Relaxed structures from a DFT study of V on Si's site at the stacking fault (4,1) on (0001) in SiC (P63mc); 4H polytype

They can include metastable forms, forms that only their symmetry keeps from distorting, and reference structures, such as a clean host or a free molecule. Many lattices were held, and may come from another functional. Learned potentials proposed many of the starting structures, and made any amorphous part.

A periodic cell with the fault and a point defect at one site (108 C, 107 Si and 1 V atoms, charge +1), relaxed in r2SCAN:
216
Lattice="9.2277 -5.3276 0 0 10.6552 0 0 0 22.6585" pbc="T T T"
C 7.687 -2.664 1.894
C 3.077 -0.05 1.88
C 6.157 -0.003 1.894
C 9.227 0.003 1.894
C 1.496 2.688 1.881
C 4.659 2.689 1.88
C 7.694 2.663 1.894
C 3.077 5.333 1.893
C 6.154 5.331 1.895
C 9.224 5.325 1.894
C 1.537 7.989 1.894
C 4.617 7.988 1.895
Si 6.153 -3.552 2.526
Si 9.204 -3.566 2.531
Si 4.639 -0.902 2.531
Si 7.696 -0.891 2.524
V 3.077 1.776 2.48
Si 6.177 1.762 2.531
Si 7.685 4.437 2.524
Si 1.538 4.468 2.531
Si 4.615 4.468 2.531
Si 0.001 7.104 2.526
Si 3.077 7.109 2.524
Si 1.514 9.753 2.531
C 6.153 -3.552 4.409
C 9.224 -3.552 4.409
C 4.617 -0.892 4.408
C 7.692 -0.889 4.408
C 3.077 1.776 4.412
C 6.158 1.776 4.409
C 1.537 4.444 4.409
C 4.617 4.444 4.409
C 7.689 4.439 4.408
C 0.001 7.104 4.408
C 3.077 7.105 4.408
C 1.536 9.763 4.409
Si 6.158 -1.779 5.048
Si 9.226 -1.775 5.046
Si 1.518 0.876 5.043
Si 4.636 0.876 5.043
Si 7.697 0.885 5.048
Si 9.223 3.548 5.048
Si 3.077 3.576 5.043
Si 6.155 3.553 5.046
Si 1.538 6.222 5.048
Si 4.615 6.222 5.048
Si 7.685 6.213 5.048
Si 3.077 8.877 5.046
C 7.69 -4.44 6.934
C 3.077 -1.776 6.932
C 6.153 -1.776 6.934
C 1.539 0.888 6.929
C 4.615 0.888 6.929
C 7.691 0.888 6.934
C 0.001 3.552 6.932
C 3.077 3.552 6.929
C 6.153 3.552 6.932
C 1.539 6.216 6.934
C 4.615 6.217 6.934
C 0 8.879 6.934
Si 6.153 -3.552 7.564
Si 9.227 -3.55 7.562
Si 4.614 -0.891 7.562
Si 7.691 -0.888 7.563
Si 3.077 1.776 7.559
Si 6.155 1.777 7.562
Si 1.537 4.441 7.562
Si 4.617 4.441 7.562
Si 7.691 4.44 7.563
Si 0.001 7.104 7.564
Si 3.077 7.104 7.563
Si 1.539 9.765 7.562
C 6.152 -3.552 9.446
C 1.539 -0.887 9.444
C 4.614 -0.887 9.444
C 7.691 -0.888 9.445
C 0.001 1.776 9.443
C 3.076 1.776 9.441
C 6.151 1.776 9.444
C 1.539 4.439 9.444
C 4.614 4.439 9.444
C 7.69 4.439 9.445
C 0 7.103 9.446
C 3.076 7.104 9.445
Si 4.614 -2.664 10.074
Si 7.691 -2.664 10.074
Si 0 0 10.073
Si 3.076 0 10.073
Si 6.152 0 10.073
Si 1.539 2.664 10.073
Si 4.614 2.664 10.073
Si 7.69 2.664 10.074
Si 0.001 5.328 10.074
Si 3.076 5.328 10.073
Si 6.152 5.328 10.074
Si 1.538 7.991 10.074
C 4.614 -2.664 11.959
C 7.69 -2.664 11.959
C 0 0 11.958
C 3.076 0 11.958
C 6.152 0 11.958
C 1.538 2.663 11.958
C 4.614 2.663 11.958
C 7.689 2.663 11.959
C 0 5.327 11.959
C 3.076 5.327 11.959
C 6.151 5.327 11.959
C 1.538 7.991 11.959
Si 7.69 -4.44 12.584
Si 3.076 -1.776 12.585
Si 6.152 -1.776 12.584
Si 1.538 0.888 12.584
Si 4.614 0.888 12.584
Si 7.69 0.887 12.585
Si 0 3.551 12.585
Si 3.076 3.551 12.585
Si 6.152 3.551 12.585
Si 1.538 6.215 12.585
Si 4.614 6.215 12.585
Si 0 8.879 12.584
C 7.689 -4.44 14.472
C 3.076 -1.776 14.472
C 6.152 -1.776 14.472
C 1.538 0.887 14.472
C 4.614 0.887 14.472
C 7.689 0.887 14.472
C 0 3.551 14.472
C 3.076 3.551 14.472
C 6.152 3.551 14.472
C 1.538 6.215 14.472
C 4.614 6.215 14.472
C 0 8.879 14.472
Si 6.152 -3.552 15.1
Si 1.538 -0.889 15.1
Si 4.614 -0.889 15.1
Si 7.689 -0.889 15.1
Si 0 1.775 15.1
Si 3.076 1.775 15.1
Si 6.151 1.775 15.101
Si 1.538 4.439 15.1
Si 4.614 4.439 15.1
Si 7.69 4.439 15.1
Si 0 7.103 15.1
Si 3.076 7.103 15.1
C 6.152 -3.552 16.995
C 1.538 -0.889 16.995
C 4.614 -0.889 16.995
C 7.689 -0.889 16.995
C 0 1.775 16.995
C 3.076 1.775 16.995
C 6.152 1.775 16.996
C 1.538 4.439 16.995
C 4.614 4.439 16.995
C 7.69 4.439 16.995
C 0 7.103 16.995
C 3.076 7.103 16.995
Si 3.076 -1.777 17.619
Si 6.152 -1.777 17.62
Si 1.538 0.887 17.618
Si 4.614 0.887 17.618
Si 7.69 0.887 17.619
Si -0.001 3.551 17.619
Si 3.076 3.551 17.618
Si 6.152 3.551 17.619
Si 1.538 6.215 17.619
Si 4.614 6.215 17.619
Si 7.689 6.215 17.62
Si 0 8.879 17.62
C 7.689 -4.44 19.517
C 3.076 -1.776 19.517
C 6.153 -1.777 19.517
C 1.538 0.887 19.517
C 4.614 0.887 19.517
C 7.691 0.887 19.517
C 0 3.551 19.517
C 3.076 3.552 19.517
C 6.152 3.551 19.517
C 1.538 6.216 19.517
C 4.614 6.216 19.517
C -0.001 8.878 19.517
Si 6.152 -3.552 20.136
Si 9.226 -3.553 20.132
Si 4.615 -0.89 20.132
Si 7.69 -0.889 20.136
Si 3.076 1.775 20.128
Si 6.154 1.775 20.132
Si 1.537 4.441 20.132
Si 4.615 4.441 20.132
Si 7.69 4.439 20.136
Si 0 7.103 20.136
Si 3.076 7.103 20.136
Si 1.537 9.765 20.132
C 6.152 -3.552 22.029
C 9.226 -3.554 22.028
C 4.617 -0.89 22.028
C 7.691 -0.889 22.029
C 3.077 1.776 22.034
C 6.155 1.774 22.028
C 1.539 4.442 22.028
C 4.614 4.442 22.028
C 7.69 4.439 22.029
C 0.001 7.103 22.029
C 3.076 7.104 22.029
C 1.536 9.766 22.028
Si 3.077 -0.01 22.632
Si 1.53 2.668 22.632
Si 4.624 2.669 22.632
Si 7.688 -2.664 22.656
Si 6.156 -0.002 22.655
Si 9.226 0.002 22.656
Si 7.693 2.664 22.655
Si 3.077 5.331 22.655
Si 6.154 5.329 22.656
Si 9.225 5.325 22.655
Si 1.538 7.989 22.656
Si 4.615 7.989 22.656

A periodic cell with the fault and a point defect at one site (108 C, 107 Si and 1 V atoms, charge +1), relaxed in r2SCAN:
216
Lattice="9.2277 -5.3276 0 0 10.6552 0 0 0 22.6585" pbc="T T T"
Si 4.608 -2.661 0.005
Si 7.667 -2.652 0.013
V 0 0 0.004
Si 3.098 0.013 0.012
Si 6.152 0 0.006
Si 7.691 2.638 0.012
Si 1.561 2.675 0.012
Si 4.619 2.667 0.005
Si 0 5.321 0.005
Si 3.076 5.327 0.006
Si 6.13 5.341 0.012
Si 1.537 7.965 0.012
C 4.614 -2.664 1.896
C 7.687 -2.66 1.898
C 0 -0.001 1.915
C 3.081 0 1.898
C 6.152 0 1.895
C 1.542 2.667 1.898
C 4.614 2.663 1.896
C 7.688 2.658 1.898
C 0 5.327 1.896
C 3.076 5.327 1.895
C 6.146 5.328 1.898
C 1.54 7.986 1.898
Si 6.148 -3.55 2.53
Si 1.565 -0.904 2.528
Si 4.62 -0.891 2.528
Si 7.689 -0.882 2.528
Si 0 1.806 2.528
Si 3.08 1.778 2.53
Si 6.147 1.771 2.528
Si 1.539 4.446 2.528
Si 4.608 4.437 2.528
Si 7.663 4.424 2.528
Si 0 7.099 2.53
Si 3.081 7.099 2.528
C 6.151 -3.552 4.408
C 1.538 -0.889 4.405
C 4.615 -0.889 4.408
C 7.69 -0.888 4.408
C 0 1.775 4.405
C 3.077 1.776 4.408
C 6.151 1.775 4.408
C 1.538 4.44 4.408
C 4.613 4.439 4.408
C 7.69 4.439 4.405
C 0 7.102 4.408
C 3.077 7.102 4.408
Si 7.688 -4.439 5.042
Si 3.08 -1.779 5.044
Si 6.152 -1.776 5.045
Si 1.54 0.888 5.042
Si 4.614 0.887 5.045
Si 7.689 0.887 5.045
Si 6.148 3.549 5.044
Si 0 3.556 5.044
Si 3.076 3.552 5.045
Si 1.539 6.215 5.045
Si 4.614 6.214 5.045
Si 0 8.877 5.042
C 7.69 -4.44 6.929
C 3.076 -1.776 6.931
C 6.152 -1.776 6.932
C 1.538 0.887 6.93
C 4.614 0.887 6.932
C 7.69 0.887 6.932
C 0 3.551 6.931
C 3.076 3.551 6.932
C 6.152 3.552 6.931
C 1.538 6.215 6.932
C 4.614 6.215 6.932
C 0 8.879 6.93
Si 6.152 -3.552 7.559
Si 1.538 -0.888 7.558
Si 4.614 -0.888 7.559
Si 7.69 -0.888 7.559
Si 0 1.775 7.558
Si 3.076 1.775 7.559
Si 6.152 1.775 7.559
Si 1.538 4.439 7.559
Si 4.614 4.439 7.559
Si 7.69 4.439 7.558
Si 0 7.103 7.559
Si 3.076 7.103 7.559
C 6.152 -3.552 9.443
C 1.538 -0.888 9.442
C 4.614 -0.888 9.443
C 7.69 -0.888 9.443
C 0 1.775 9.442
C 3.076 1.775 9.443
C 6.152 1.776 9.443
C 1.538 4.439 9.443
C 4.614 4.439 9.443
C 7.69 4.44 9.442
C 0 7.103 9.443
C 3.076 7.103 9.443
Si 4.614 -2.664 10.07
Si 7.69 -2.664 10.07
Si 0 0 10.069
Si 3.076 0 10.069
Si 6.152 0 10.07
Si 1.538 2.663 10.07
Si 4.614 2.663 10.07
Si 7.69 2.664 10.07
Si 0 5.327 10.07
Si 3.076 5.327 10.07
Si 6.152 5.327 10.07
Si 1.538 7.991 10.069
C 4.614 -2.664 11.957
C 7.69 -2.664 11.957
C 0 0 11.957
C 3.076 0 11.957
C 6.152 0 11.957
C 1.538 2.664 11.957
C 4.614 2.664 11.957
C 7.69 2.664 11.957
C 0 5.328 11.957
C 3.076 5.328 11.957
C 6.151 5.328 11.957
C 1.538 7.991 11.957
Si 7.689 -4.44 12.58
Si 3.076 -1.776 12.58
Si 6.152 -1.776 12.58
Si 1.538 0.888 12.58
Si 4.614 0.888 12.58
Si 7.69 0.888 12.58
Si 0 3.552 12.58
Si 3.076 3.552 12.58
Si 6.152 3.552 12.58
Si 1.538 6.216 12.58
Si 4.613 6.215 12.58
Si 0 8.879 12.58
C 7.689 -4.44 14.47
C 3.076 -1.776 14.47
C 6.151 -1.776 14.47
C 1.538 0.888 14.47
C 4.614 0.888 14.47
C 7.69 0.888 14.47
C 0 3.552 14.47
C 3.076 3.552 14.47
C 6.151 3.552 14.47
C 1.538 6.215 14.47
C 4.613 6.216 14.47
C 0 8.879 14.47
Si 6.151 -3.551 15.095
Si 1.538 -0.888 15.094
Si 4.614 -0.888 15.096
Si 7.689 -0.888 15.096
Si 0 1.776 15.094
Si 3.077 1.776 15.095
Si 6.152 1.776 15.096
Si 1.538 4.44 15.096
Si 4.614 4.44 15.096
Si 7.689 4.44 15.094
Si 0 7.103 15.095
Si 3.076 7.103 15.096
C 6.151 -3.551 16.992
C 1.538 -0.888 16.992
C 4.614 -0.888 16.993
C 7.689 -0.888 16.993
C 0 1.776 16.992
C 3.077 1.777 16.992
C 6.152 1.775 16.993
C 1.538 4.44 16.993
C 4.613 4.44 16.993
C 7.689 4.439 16.992
C 0 7.102 16.992
C 3.075 7.103 16.993
Si 7.687 -4.438 17.609
Si 3.077 -1.776 17.613
Si 6.151 -1.776 17.617
Si 1.54 0.889 17.609
Si 4.614 0.888 17.617
Si 7.69 0.887 17.617
Si 0 3.553 17.613
Si 3.076 3.552 17.617
Si 6.151 3.551 17.613
Si 1.538 6.215 17.617
Si 4.613 6.216 17.617
Si 0 8.877 17.61
C 7.687 -4.439 19.511
C 3.077 -1.777 19.514
C 6.151 -1.776 19.516
C 1.54 0.889 19.511
C 4.614 0.888 19.516
C 7.69 0.887 19.516
C 0 3.553 19.514
C 3.077 3.552 19.516
C 6.15 3.551 19.514
C 1.538 6.215 19.516
C 4.614 6.216 19.516
C 0 8.877 19.511
Si 6.148 -3.549 20.135
Si 1.537 -0.887 20.108
Si 4.615 -0.886 20.135
Si 7.688 -0.888 20.135
Si 0 1.774 20.108
Si 3.08 1.778 20.135
Si 6.153 1.774 20.135
Si 1.54 4.44 20.135
Si 4.613 4.441 20.135
Si 7.691 4.44 20.108
Si 0 7.099 20.135
Si 3.075 7.102 20.135
C 6.147 -3.549 22.028
C 1.569 -0.906 22.017
C 4.615 -0.888 22.027
C 7.688 -0.887 22.027
C 0 1.811 22.017
C 3.081 1.778 22.028
C 6.152 1.774 22.027
C 1.539 4.44 22.027
C 4.613 4.44 22.027
C 7.659 4.422 22.017
C 0 7.098 22.028
C 3.076 7.101 22.027
